Relaxed structures: I4/mcm Nb5Si3(110) on I4/mcm CuAl2(211)

3 cells of Nb5Si3(110) on 3 of CuAl2(211), with [1-1-1] along [01-1]; the film is strained by +1.9% and +0.7% in the plane and −0.6% along its normal. The learned potential PET-MAD placed the film on the substrate, for up to three pairs of terminations. DFT then relaxed up to 6 Å on each side of the interface, with the rest of the substrate held and the rest of the film rigid, and the same atoms of each slab alone.

The interface (60 Al, 30 Cu, 60 Nb and 36 Si atoms), relaxed in r2SCAN+rVV10:
186
Lattice="-1.3279 7.5546 0 -14.5982 0 0 0 0 38.4" pbc="T T F"
Cu -12.676 7.14 7.044
Cu -7.81 7.14 7.044
Cu -2.944 7.14 7.044
Al -13.785 3.017 7.415
Al -8.919 3.017 7.415
Al -4.053 3.017 7.415
Al -13.817 0.107 7.496
Al -8.95 0.107 7.496
Al -4.085 0.107 7.496
Al -11.629 5.007 7.604
Al -6.763 5.007 7.604
Al -1.897 5.007 7.604
Al -11.376 1.858 7.82
Al -6.51 1.858 7.82
Al -1.644 1.858 7.82
Cu -14.059 5.418 8.046
Cu -9.193 5.418 8.046
Cu -4.327 5.418 8.046
Cu -10.404 3.693 9.316
Cu -5.538 3.693 9.316
Cu -0.672 3.693 9.316
Al -12.885 7.131 9.538
Al -8.019 7.131 9.538
Al -3.153 7.131 9.538
Al -14.054 1.485 9.839
Al -9.188 1.485 9.839
Al -4.322 1.485 9.839
Al -12.857 4.081 9.958
Al -7.991 4.081 9.958
Al -3.125 4.081 9.958
Al -15.372 6.038 10.211
Al -10.506 6.038 10.211
Al -5.64 6.038 10.211
Cu -11.61 1.936 10.444
Cu -6.744 1.936 10.444
Cu -1.878 1.936 10.444
Cu -12.814 0.215 11.629
Cu -7.948 0.215 11.629
Cu -3.082 0.215 11.629
Al -10.39 3.683 11.844
Al -5.523 3.683 11.844
Al -0.657 3.683 11.844
Al -12.903 5.612 12.136
Al -8.037 5.612 12.136
Al -3.171 5.612 12.136
Al -10.396 0.647 12.242
Al -5.53 0.647 12.242
Al -0.664 0.647 12.242
Al -8.055 2.573 12.483
Al -3.164 2.541 12.603
Al -12.854 2.539 12.652
Cu -15.389 6.014 12.736
Cu -10.451 6.023 12.747
Cu -5.648 6.068 12.82
Cu -6.838 4.261 13.892
Al -7.52 0.202 14.02
Cu -11.669 4.398 14.021
Cu -2.083 4.38 13.963
Al -2.823 0.043 14.146
Al -13.905 7.473 14.068
Al -14.262 4.333 14.19
Al -5.53 2.116 14.512
Al -10.443 2.249 14.504
Al -4.468 4.743 14.55
Al -9.21 4.809 14.682
Al -1.506 2.238 14.899
Cu -8.081 2.399 14.948
Al -11.231 6.871 14.9
Al -6.548 6.712 15.244
Cu -12.754 2.771 15.416
Cu -14.286 0.849 15.536
Al -2.38 6.244 15.857
Cu -3.675 1.446 16.03
Cu -2.935 3.822 16.24
Al -13.034 5.357 16.185
Al -11.663 0.721 16.343
Al -7.061 4.054 16.286
Cu -8.898 6.85 16.277
Al -0.752 4.083 17.088
Al -5.923 1.175 17.189
Al -9.045 1.85 17.156
Cu -14.908 6.929 17.344
Al -4.816 4.628 17.394
Cu -11.176 6.352 17.371
Al -1.275 1.029 17.518
Al -11.373 3.53 17.582
Al -13.533 2.074 17.73
Al -9.161 4.832 17.749
Al -4.838 7.257 17.726
Cu -6.955 6.086 17.802
Nb -3.558 2.534 18.727
Nb -2.446 5.663 18.72
Nb -7.926 0.068 18.922
Nb -11.178 0.634 18.93
Nb -6.828 3.204 18.853
Nb -13.577 5.138 18.867
Si -2.22 0.375 19.787
Si -12.412 2.893 19.815
Nb -0.765 2.865 19.825
Nb -9.524 2.851 19.934
Si -7.98 5.439 19.851
Nb -13.958 0.31 19.956
Nb -5.203 0.424 19.968
Nb -10.943 5.436 19.994
Nb -5.075 5.416 19.994
Si -2.922 4.112 20.829
Si -15.333 5.373 20.835
Si -7.36 1.643 20.929
Si -5.136 2.898 20.867
Si -13.115 6.652 20.942
Si -9.562 0.366 20.953
Nb -11.716 1.576 21.94
Nb -3.005 1.671 21.912
Nb -7.275 4.102 21.941
Nb -13.187 4.181 21.935
Nb -2.859 6.59 21.914
Nb -8.748 6.715 21.95
Si -14.662 1.645 22.096
Si -10.223 4.131 22.127
Si -5.807 6.676 22.133
Nb -5.731 1.37 22.997
Nb -8.964 1.907 23.02
Nb -1.333 3.878 22.967
Nb -4.534 4.412 22.982
Nb -11.491 6.376 23.021
Nb -14.744 6.925 22.986
Si -11.283 0.82 24.449
Nb -1.164 0.992 24.449
Nb -13.546 2.26 24.449
Si -3.43 2.428 24.449
Si -6.86 3.339 24.449
Nb -11.339 3.51 24.449
Nb -9.122 4.778 24.449
Si -13.605 4.946 24.449
Si -2.436 5.857 24.449
Nb -6.916 6.028 24.449
Nb -4.699 7.296 24.449
Si -9.181 7.464 24.449
Nb -5.742 1.35 25.889
Nb -8.97 1.902 25.889
Nb -1.318 3.868 25.889
Nb -4.546 4.421 25.889
Nb -11.493 6.387 25.889
Nb -14.721 6.939 25.889
Si -14.655 1.626 26.771
Si -10.232 4.144 26.771
Si -5.809 6.662 26.771
Nb -11.708 1.567 26.968
Nb -3.005 1.685 26.967
Nb -7.285 4.086 26.968
Nb -13.18 4.203 26.967
Nb -2.861 6.604 26.968
Nb -8.756 6.721 26.967
Si -9.568 0.365 28.009
Si -7.355 1.625 28.011
Si -5.145 2.883 28.009
Si -2.931 4.143 28.011
Si -15.32 5.402 28.009
Si -13.106 6.661 28.011
Nb -13.952 0.356 28.904
Nb -5.186 0.372 28.906
Nb -9.528 2.875 28.904
Nb -0.763 2.89 28.906
Nb -10.938 5.409 28.906
Nb -5.105 5.393 28.904
Si -2.272 0.367 29.112
Si -12.447 2.885 29.112
Si -8.023 5.403 29.112
Nb -7.946 0.08 30.146
Nb -11.191 0.657 30.143
Nb -3.522 2.598 30.146
Nb -6.768 3.175 30.143
Nb -13.697 5.116 30.146
Nb -2.345 5.694 30.143
Nb -1.168 0.998 31.349
Nb -11.343 3.516 31.349
Nb -6.92 6.034 31.349
Si -5.617 1.125 31.391
Si -9.099 2.131 31.39
Nb -13.544 2.259 31.354
Si -1.194 3.643 31.391
Si -4.676 4.649 31.39
Nb -9.121 4.777 31.354
Si -11.369 6.161 31.391
Si -14.85 7.168 31.39
Nb -4.698 7.295 31.354

The strained slab of I4/mcm Nb5Si3(110) alone (60 Nb and 36 Si atoms), relaxed in r2SCAN+rVV10:
96
Lattice="-1.3279 7.5546 0 -14.5982 0 0 0 0 25.6" pbc="T T F"
Nb -7.995 0.168 6.582
Nb -11.075 0.44 6.582
Nb -3.571 2.686 6.582
Nb -6.652 2.958 6.582
Nb -13.746 5.204 6.582
Nb -2.228 5.476 6.582
Si -2.235 0.304 7.146
Si -12.41 2.822 7.146
Si -7.986 5.341 7.146
Nb -13.878 0.229 7.589
Nb -5.19 0.38 7.589
Nb -9.454 2.747 7.589
Nb -0.767 2.898 7.589
Nb -5.031 5.265 7.589
Nb -10.942 5.417 7.589
Si -9.535 0.304 8.609
Si -7.323 1.563 8.61
Si -5.112 2.823 8.609
Si -2.9 4.081 8.61
Si -15.286 5.341 8.609
Si -13.074 6.6 8.61
Nb -11.696 1.555 9.477
Nb -2.95 1.572 9.476
Nb -13.125 4.09 9.476
Nb -7.273 4.073 9.477
Nb -8.702 6.608 9.476
Nb -2.849 6.591 9.477
Si -14.622 1.563 9.727
Si -10.199 4.082 9.727
Si -5.775 6.6 9.727
Nb -5.707 1.287 10.641
Nb -8.939 1.839 10.641
Nb -1.284 3.805 10.641
Nb -4.516 4.357 10.641
Nb -11.459 6.324 10.641
Nb -14.691 6.876 10.641
Si -11.251 0.758 12.061
Nb -1.132 0.93 12.061
Nb -13.513 2.198 12.061
Si -3.398 2.366 12.061
Si -6.827 3.277 12.061
Nb -11.307 3.448 12.061
Nb -9.09 4.716 12.061
Si -13.573 4.884 12.061
Si -2.404 5.795 12.061
Nb -6.883 5.966 12.061
Nb -4.667 7.234 12.061
Si -9.149 7.402 12.061
Nb -5.709 1.288 13.501
Nb -8.937 1.84 13.501
Nb -1.286 3.806 13.501
Nb -4.514 4.359 13.501
Nb -11.46 6.325 13.501
Nb -14.689 6.877 13.501
Si -14.623 1.564 14.383
Si -10.2 4.082 14.383
Si -5.776 6.6 14.383
Nb -11.676 1.505 14.579
Nb -2.972 1.623 14.579
Nb -7.252 4.024 14.579
Nb -13.147 4.141 14.579
Nb -2.829 6.542 14.579
Nb -8.724 6.659 14.579
Si -9.536 0.303 15.621
Si -7.322 1.563 15.622
Si -5.113 2.821 15.621
Si -2.899 4.081 15.622
Si -15.287 5.34 15.621
Si -13.074 6.599 15.622
Nb -13.919 0.294 16.516
Nb -5.154 0.31 16.518
Nb -9.496 2.813 16.516
Nb -0.731 2.828 16.518
Nb -10.905 5.347 16.518
Nb -5.072 5.331 16.516
Si -2.239 0.305 16.723
Si -12.414 2.823 16.723
Si -7.991 5.341 16.723
Nb -7.913 0.018 17.758
Nb -11.159 0.595 17.754
Nb -3.49 2.536 17.758
Nb -6.736 3.113 17.754
Nb -13.665 5.054 17.758
Nb -2.312 5.632 17.754
Nb -1.136 0.936 18.96
Si -5.585 1.063 19.003
Si -9.067 2.069 19.002
Nb -13.512 2.197 18.965
Nb -11.311 3.454 18.96
Si -1.162 3.581 19.003
Si -4.643 4.587 19.002
Nb -9.089 4.715 18.965
Nb -6.887 5.972 18.96
Si -11.337 6.099 19.003
Si -14.818 7.106 19.002
Nb -4.665 7.233 18.965

The interface (60 Al, 30 Cu, 60 Nb and 36 Si atoms), relaxed in r2SCAN+rVV10:
186
Lattice="-1.3279 7.5546 0 -14.5982 0 0 0 0 38.4" pbc="T T F"
Cu -12.676 7.14 7.045
Cu -7.81 7.14 7.045
Cu -2.944 7.14 7.045
Al -13.785 3.017 7.417
Al -8.919 3.017 7.417
Al -4.053 3.017 7.417
Al -13.817 0.107 7.498
Al -8.95 0.107 7.498
Al -4.085 0.107 7.498
Al -11.629 5.007 7.605
Al -6.763 5.007 7.605
Al -1.897 5.007 7.605
Al -11.376 1.858 7.822
Al -6.51 1.858 7.822
Al -1.644 1.858 7.822
Cu -14.059 5.418 8.048
Cu -9.193 5.418 8.048
Cu -4.327 5.418 8.048
Cu -10.404 3.693 9.317
Cu -5.538 3.693 9.317
Cu -0.672 3.693 9.317
Al -12.885 7.131 9.54
Al -8.019 7.131 9.54
Al -3.153 7.131 9.54
Al -14.054 1.485 9.841
Al -9.188 1.485 9.841
Al -4.322 1.485 9.841
Al -12.857 4.081 9.959
Al -7.991 4.081 9.959
Al -3.125 4.081 9.959
Al -15.372 6.038 10.213
Al -10.506 6.038 10.213
Al -5.64 6.038 10.213
Cu -11.61 1.936 10.445
Cu -6.744 1.936 10.445
Cu -1.878 1.936 10.445
Cu -12.814 0.215 11.631
Cu -7.948 0.215 11.631
Cu -3.082 0.215 11.631
Al -10.39 3.683 11.845
Al -5.523 3.683 11.845
Al -0.657 3.683 11.845
Al -12.903 5.612 12.138
Al -8.037 5.612 12.138
Al -3.171 5.612 12.138
Al -10.396 0.647 12.244
Al -5.53 0.647 12.244
Al -0.664 0.647 12.244
Al -12.887 2.559 12.645
Al -8.056 2.551 12.576
Al -3.167 2.575 12.551
Cu -10.498 6.021 12.744
Cu -15.378 6.024 12.772
Cu -5.6 6.042 12.755
Cu -6.84 4.329 13.909
Cu -11.683 4.303 14.047
Cu -1.966 4.272 14.043
Al -7.953 0.211 14.131
Al -12.952 0.232 14.188
Al -3.08 0.241 14.163
Al -5.599 2.141 14.291
Al -9.271 4.626 14.391
Al -14.084 4.66 14.388
Al -10.383 2.107 14.533
Al -0.728 2.118 14.498
Al -4.409 4.728 14.51
Al -11.787 6.867 14.704
Al -6.774 6.734 14.834
Al -2.197 6.669 14.845
Cu -3.243 2.483 15.114
Cu -8.012 2.531 15.189
Cu -12.66 2.448 15.333
Cu -14.248 0.765 16.31
Al -7.451 4.687 16.287
Cu -12.624 5.356 16.364
Al -6.778 0.795 16.451
Cu -9.382 0.784 16.577
Cu -4.196 0.764 16.6
Al -2.596 4.336 16.567
Al -9.762 5.999 16.596
Al -5.211 3.096 16.71
Al -15.027 5.935 16.728
Al -14.282 3.365 16.794
Al -4.875 5.778 17.019
Al -1.785 1.641 17.135
Al -11.93 0.392 17.225
Al -11.487 3.544 17.511
Cu -2.714 6.752 17.595
Al -8.061 2.693 17.73
Cu -7.051 6.574 17.68
Nb -11.359 6.395 18.827
Si -3.387 0.086 18.893
Si -10.16 1.564 18.924
Nb -3.498 2.769 18.918
Nb -1.234 4.001 18.934
Si -9.015 4.995 18.927
Nb -7.873 0.149 18.962
Nb -5.693 1.498 18.98
Nb -13.543 5.116 18.951
Si -13.545 2.467 19.063
Si -5.758 4.154 19.062
Si -15.656 6.651 19.148
Nb -1.073 1.079 20.219
Nb -3.541 5.584 20.238
Nb -12.381 0.498 20.279
Nb -11.237 3.549 20.295
Nb -6.815 6.145 20.344
Nb -7.976 3.057 20.369
Si -2.33 3.307 21.223
Si -12.441 5.831 21.216
Si -6.755 0.796 21.267
Nb -9.67 0.818 21.442
Nb -3.804 0.803 21.421
Nb -9.561 5.798 21.427
Nb -13.994 3.291 21.486
Nb -5.214 3.352 21.508
Nb -15.4 5.827 21.533
Si -14.04 0.791 22.386
Si -11.828 2.045 22.407
Si -9.621 3.314 22.416
Si -7.392 4.585 22.426
Si -5.162 5.851 22.393
Si -2.973 7.103 22.372
Nb -1.583 2.018 23.419
Nb -7.47 2.088 23.439
Nb -11.757 4.532 23.425
Nb -3.034 4.621 23.421
Nb -13.209 7.123 23.419
Nb -7.326 7.056 23.431
Si -4.523 2.036 23.631
Si -10.263 7.089 23.617
Si -14.687 4.559 23.652
Nb -10.204 1.775 24.5
Nb -13.433 2.326 24.501
Nb -5.78 4.293 24.5
Nb -9.009 4.844 24.501
Nb -1.357 6.811 24.5
Nb -4.586 7.362 24.501
Nb -7.834 0.167 25.939
Si -12.317 0.335 25.939
Si -1.148 1.246 25.939
Nb -5.628 1.417 25.939
Nb -3.411 2.685 25.939
Si -7.894 2.853 25.939
Si -11.323 3.764 25.939
Nb -1.204 3.935 25.939
Nb -13.586 5.203 25.939
Si -3.47 5.372 25.939
Si -6.899 6.282 25.939
Nb -11.379 6.454 25.939
Nb -10.191 1.757 27.336
Nb -13.443 2.345 27.336
Nb -5.768 4.276 27.336
Nb -9.02 4.863 27.336
Nb -1.344 6.794 27.336
Nb -4.596 7.381 27.336
Si -4.519 2.05 28.234
Si -14.694 4.568 28.234
Si -10.271 7.086 28.234
Nb -1.594 2.031 28.503
Nb -7.443 2.073 28.5
Nb -11.769 4.549 28.503
Nb -3.019 4.591 28.5
Nb -13.194 7.109 28.5
Nb -7.346 7.068 28.503
Si -14.028 0.792 29.369
Si -11.817 2.051 29.369
Si -9.605 3.31 29.369
Si -7.394 4.569 29.369
Si -5.181 5.828 29.369
Si -2.97 7.087 29.369
Nb -3.774 0.712 30.386
Nb -9.688 0.87 30.384
Nb -13.949 3.23 30.386
Nb -5.264 3.388 30.384
Nb -9.525 5.748 30.386
Nb -15.439 5.906 30.384
Si -6.729 0.792 30.849
Si -2.305 3.31 30.849
Si -12.48 5.829 30.849
Nb -12.49 0.659 31.4
Nb -0.967 0.918 31.403
Nb -8.067 3.177 31.4
Nb -11.141 3.437 31.403
Nb -3.643 5.695 31.4
Nb -6.718 5.955 31.403

The strained slab of I4/mcm Nb5Si3(110) alone (60 Nb and 36 Si atoms), relaxed in r2SCAN+rVV10:
96
Lattice="-1.3279 7.5546 0 -14.5982 0 0 0 0 25.6" pbc="T T F"
Si -3.395 0.038 6.607
Nb -7.828 0.152 6.63
Nb -5.648 1.394 6.633
Si -10.082 1.508 6.607
Si -13.57 2.557 6.607
Nb -3.405 2.67 6.63
Nb -1.225 3.912 6.632
Si -5.658 4.026 6.607
Si -9.146 5.075 6.607
Nb -13.579 5.189 6.63
Nb -11.399 6.43 6.632
Si -1.235 6.544 6.607
Nb -12.418 0.467 7.812
Nb -1.059 1.079 7.812
Nb -7.994 2.985 7.812
Nb -11.234 3.597 7.812
Nb -3.571 5.503 7.812
Nb -6.811 6.115 7.812
Si -6.739 0.773 8.889
Si -2.315 3.291 8.889
Si -12.49 5.809 8.889
Nb -9.65 0.749 9.095
Nb -3.826 0.796 9.095
Nb -14.001 3.314 9.095
Nb -5.227 3.267 9.095
Nb -15.402 5.785 9.095
Nb -9.578 5.832 9.095
Si -11.826 2.032 9.949
Si -7.402 4.55 9.949
Si -2.979 7.068 9.949
Si -14.037 0.772 9.956
Si -9.614 3.291 9.956
Si -5.191 5.809 9.956
Nb -1.566 1.966 11.011
Nb -7.487 2.098 11.011
Nb -11.741 4.484 11.011
Nb -3.064 4.616 11.011
Nb -7.317 7.002 11.011
Nb -13.239 7.134 11.011
Si -4.526 2.032 11.252
Si -14.701 4.55 11.252
Si -10.277 7.068 11.252
Nb -10.211 1.756 12.091
Nb -13.44 2.307 12.092
Nb -5.788 4.274 12.091
Nb -9.017 4.825 12.092
Nb -1.364 6.792 12.091
Nb -4.593 7.344 12.092
Nb -7.841 0.148 13.53
Si -12.324 0.316 13.53
Si -1.155 1.227 13.53
Nb -5.635 1.399 13.53
Nb -3.418 2.666 13.53
Si -7.901 2.835 13.53
Si -11.33 3.745 13.53
Nb -1.211 3.917 13.53
Nb -13.593 5.184 13.53
Si -3.477 5.353 13.53
Si -6.907 6.264 13.53
Nb -11.386 6.435 13.53
Nb -10.198 1.739 14.927
Nb -13.45 2.326 14.926
Nb -5.775 4.257 14.927
Nb -9.027 4.844 14.926
Nb -1.351 6.775 14.927
Nb -4.604 7.362 14.926
Si -4.526 2.031 15.825
Si -14.701 4.549 15.825
Si -10.278 7.068 15.825
Nb -1.602 2.013 16.093
Nb -7.45 2.054 16.091
Nb -11.776 4.531 16.093
Nb -3.026 4.572 16.091
Nb -7.353 7.049 16.093
Nb -13.201 7.09 16.091
Si -14.036 0.773 16.96
Si -11.824 2.032 16.96
Si -9.612 3.291 16.96
Si -7.401 4.551 16.96
Si -5.189 5.809 16.96
Si -2.977 7.069 16.96
Nb -3.781 0.693 17.977
Nb -9.695 0.851 17.975
Nb -13.956 3.211 17.977
Nb -5.271 3.369 17.975
Nb -9.532 5.73 17.977
Nb -15.446 5.888 17.975
Si -6.736 0.773 18.44
Si -2.312 3.292 18.44
Si -12.487 5.81 18.44
Nb -12.497 0.64 18.99
Nb -0.974 0.9 18.994
Nb -8.074 3.158 18.99
Nb -11.148 3.418 18.994
Nb -3.651 5.677 18.99
Nb -6.725 5.936 18.994

The interface (60 Al, 30 Cu, 60 Nb and 36 Si atoms), relaxed in r2SCAN+rVV10:
186
Lattice="-1.3279 7.5546 0 -14.5982 0 0 0 0 38.4" pbc="T T F"
Cu -12.676 7.14 7.031
Cu -7.81 7.14 7.031
Cu -2.944 7.14 7.031
Al -13.785 3.017 7.403
Al -8.919 3.017 7.403
Al -4.053 3.017 7.403
Al -13.817 0.107 7.484
Al -8.95 0.107 7.484
Al -4.085 0.107 7.484
Al -11.629 5.007 7.591
Al -6.763 5.007 7.591
Al -1.897 5.007 7.591
Al -11.376 1.858 7.807
Al -6.51 1.858 7.807
Al -1.644 1.858 7.807
Cu -14.059 5.418 8.034
Cu -9.193 5.418 8.034
Cu -4.327 5.418 8.034
Cu -10.404 3.693 9.303
Cu -5.538 3.693 9.303
Cu -0.672 3.693 9.303
Al -12.885 7.131 9.525
Al -8.019 7.131 9.525
Al -3.153 7.131 9.525
Al -14.054 1.485 9.826
Al -9.188 1.485 9.826
Al -4.322 1.485 9.826
Al -12.857 4.081 9.945
Al -7.991 4.081 9.945
Al -3.125 4.081 9.945
Al -15.372 6.038 10.198
Al -10.506 6.038 10.198
Al -5.64 6.038 10.198
Cu -11.61 1.936 10.431
Cu -6.744 1.936 10.431
Cu -1.878 1.936 10.431
Cu -12.814 0.215 11.616
Cu -7.948 0.215 11.616
Cu -3.082 0.215 11.616
Al -10.39 3.683 11.831
Al -5.523 3.683 11.831
Al -0.657 3.683 11.831
Al -12.903 5.612 12.123
Al -8.037 5.612 12.123
Al -3.171 5.612 12.123
Al -10.396 0.647 12.229
Al -5.53 0.647 12.229
Al -0.664 0.647 12.229
Al -12.935 2.563 12.5
Al -8.038 2.577 12.537
Al -3.178 2.583 12.576
Cu -10.457 6.042 12.712
Cu -15.381 6.044 12.767
Cu -5.627 6.052 12.792
Cu -11.682 4.308 13.836
Cu -6.818 4.337 13.971
Cu -1.972 4.331 13.992
Al -12.873 0.24 14.146
Al -7.876 0.225 14.142
Al -3.137 0.254 14.214
Al -10.451 2.167 14.418
Al -5.584 2.197 14.418
Al -0.744 2.178 14.437
Al -14.1 4.722 14.469
Al -9.253 4.74 14.496
Al -4.403 4.777 14.592
Al -11.774 6.714 14.657
Al -2.087 6.701 14.925
Cu -12.822 2.541 14.996
Al -6.902 6.615 15.014
Cu -8.074 2.627 15.066
Cu -3.224 2.608 15.156
Cu -9.28 0.847 16.185
Cu -14.095 0.903 16.321
Al -11.558 4.378 16.307
Cu -4.457 0.832 16.373
Al -2.116 4.393 16.59
Al -1.939 1.182 16.725
Al -6.866 1.434 16.71
Al -7.064 4.372 16.738
Al -14.447 6.241 16.701
Al -9.344 6.177 16.693
Al -14.067 3.296 16.818
Al -4.466 6.142 16.914
Cu -12.125 6.75 17.009
Al -11.637 1.592 17.088
Al -4.694 3.443 17.231
Al -9.369 3.199 17.268
Cu -2.135 6.753 17.529
Cu -6.813 6.593 17.796
Si -13.01 5.034 18.548
Si -5.156 1.301 18.621
Si -7.472 0.116 18.694
Si -2.826 2.503 18.651
Si -0.758 3.809 18.724
Si -10.839 6.296 18.772
Nb -2.967 0.037 19.371
Nb -2.932 5.005 19.449
Nb -8.676 5.081 19.418
Nb -11.738 0.01 19.506
Nb -13.174 2.541 19.5
Nb -7.297 2.584 19.474
Si -0.067 0.05 19.628
Si -10.275 2.52 19.642
Si -5.801 5.085 19.57
Nb -4.553 2.85 20.592
Nb -14.7 5.357 20.628
Nb -7.058 7.301 20.627
Nb -8.983 0.339 20.709
Nb -1.32 2.253 20.705
Nb -11.5 4.754 20.668
Nb -13.553 0.649 22.005
Si -3.448 0.802 21.972
Si -6.838 1.77 22.003
Nb -11.347 1.909 22.016
Nb -9.126 3.175 21.998
Si -13.607 3.34 22.011
Si -2.433 4.288 22.008
Nb -6.907 4.439 21.985
Nb -4.711 5.691 21.977
Si -9.178 5.844 21.999
Si -12.607 6.788 22.018
Nb -2.498 6.948 21.992
Nb -1.323 2.263 23.446
Nb -4.54 2.823 23.421
Nb -11.49 4.792 23.448
Nb -14.732 5.331 23.433
Nb -7.073 7.31 23.434
Nb -8.97 0.302 23.456
Si -0.059 0.027 24.324
Si -10.234 2.545 24.324
Si -5.81 5.064 24.324
Nb -2.994 0.065 24.53
Nb -7.299 2.507 24.53
Nb -13.169 2.583 24.53
Nb -2.876 5.025 24.53
Nb -8.745 5.102 24.53
Nb -13.05 7.543 24.53
Si -7.356 0.028 25.53
Si -5.145 1.289 25.527
Si -2.933 2.546 25.53
Si -0.721 3.807 25.527
Si -13.107 5.064 25.53
Si -10.896 6.325 25.527
Nb -9.51 1.249 26.526
Nb -0.782 1.325 26.525
Nb -10.957 3.843 26.525
Nb -5.087 3.767 26.526
Nb -15.261 6.285 26.526
Nb -6.533 6.361 26.525
Si -12.447 1.285 26.729
Si -8.023 3.803 26.729
Si -3.6 6.321 26.729
Nb -3.533 1.012 27.624
Nb -6.759 1.559 27.627
Nb -13.708 3.53 27.624
Nb -2.336 4.078 27.627
Nb -9.285 6.048 27.624
Nb -12.511 6.596 27.627
Si -9.077 0.49 29.043
Nb -13.554 0.653 29.05
Nb -11.34 1.917 29.048
Si -1.223 2.076 29.044
Si -4.654 3.008 29.043
Nb -9.131 3.172 29.05
Nb -6.916 4.435 29.048
Si -11.398 4.594 29.044
Si -14.829 5.526 29.043
Nb -4.707 5.69 29.05
Nb -2.493 6.954 29.048
Si -6.974 7.112 29.044
Nb -3.512 0.977 30.405
Nb -6.772 1.594 30.411
Nb -13.686 3.495 30.405
Nb -2.348 4.112 30.411
Nb -9.263 6.013 30.405
Nb -12.523 6.63 30.411
Nb -0.742 1.234 31.42
Si -12.441 1.285 31.449
Nb -9.556 1.346 31.42
Nb -10.917 3.752 31.42
Si -8.018 3.803 31.449
Nb -5.132 3.864 31.42
Nb -6.493 6.27 31.42
Si -3.595 6.322 31.449
Nb -15.307 6.383 31.42

The strained slab of I4/mcm Nb5Si3(110) alone (60 Nb and 36 Si atoms), relaxed in r2SCAN+rVV10:
96
Lattice="-1.3279 7.5546 0 -14.5982 0 0 0 0 25.92" pbc="T T F"
Si -7.42 0.028 6.492
Si -5.208 1.287 6.48
Si -2.996 2.546 6.492
Si -0.784 3.805 6.48
Si -13.171 5.064 6.492
Si -10.959 6.323 6.48
Nb -3.073 0.078 7.504
Nb -7.342 2.496 7.504
Nb -13.248 2.596 7.504
Nb -2.919 5.014 7.504
Nb -8.824 5.114 7.504
Nb -13.094 7.532 7.504
Si -0.12 0.028 7.571
Si -10.295 2.546 7.571
Si -5.872 5.064 7.571
Nb -9.061 0.328 8.536
Nb -1.354 2.245 8.536
Nb -4.638 2.847 8.536
Nb -11.529 4.763 8.536
Nb -14.813 5.365 8.536
Nb -7.106 7.282 8.536
Nb -13.606 0.666 9.966
Si -3.504 0.842 9.957
Si -6.911 1.732 9.957
Nb -11.408 1.908 9.966
Nb -9.183 3.184 9.966
Si -13.679 3.36 9.957
Si -2.488 4.25 9.957
Nb -6.984 4.426 9.966
Nb -4.76 5.702 9.966
Si -9.256 5.879 9.957
Si -12.662 6.768 9.957
Nb -2.561 6.944 9.966
Nb -9.033 0.305 11.411
Nb -1.382 2.27 11.411
Nb -4.61 2.823 11.411
Nb -11.556 4.788 11.411
Nb -14.785 5.341 11.411
Nb -7.133 7.306 11.411
Si -0.121 0.028 12.284
Si -10.296 2.546 12.284
Si -5.873 5.064 12.284
Nb -3.056 0.066 12.49
Nb -7.361 2.507 12.49
Nb -13.231 2.584 12.49
Nb -2.938 5.026 12.49
Nb -8.808 5.102 12.49
Nb -13.112 7.544 12.49
Si -7.418 0.028 13.49
Si -5.207 1.289 13.486
Si -2.995 2.546 13.49
Si -0.783 3.808 13.486
Si -13.169 5.064 13.49
Si -10.958 6.326 13.486
Nb -9.572 1.249 14.486
Nb -0.844 1.325 14.485
Nb -11.019 3.844 14.485
Nb -5.149 3.767 14.486
Nb -15.323 6.286 14.486
Nb -6.595 6.362 14.485
Si -12.509 1.285 14.689
Si -8.085 3.803 14.689
Si -3.662 6.322 14.689
Nb -3.595 1.012 15.584
Nb -6.821 1.56 15.586
Nb -13.77 3.531 15.584
Nb -2.398 4.078 15.586
Nb -9.347 6.049 15.584
Nb -12.573 6.596 15.586
Si -9.139 0.49 17.003
Nb -13.616 0.654 17.009
Nb -11.402 1.918 17.008
Si -1.285 2.076 17.003
Si -4.716 3.008 17.003
Nb -9.193 3.172 17.009
Nb -6.978 4.436 17.008
Si -11.46 4.594 17.003
Si -14.891 5.527 17.003
Nb -4.769 5.69 17.009
Nb -2.555 6.954 17.008
Si -7.036 7.113 17.003
Nb -3.574 0.978 18.365
Nb -6.834 1.594 18.371
Nb -13.749 3.496 18.365
Nb -2.41 4.112 18.371
Nb -9.325 6.014 18.365
Nb -12.585 6.63 18.371
Nb -0.804 1.234 19.38
Si -12.504 1.286 19.409
Nb -9.618 1.347 19.38
Nb -10.979 3.752 19.38
Si -8.08 3.804 19.409
Nb -5.195 3.865 19.38
Nb -6.555 6.271 19.38
Si -3.657 6.322 19.409
Nb -15.369 6.383 19.38
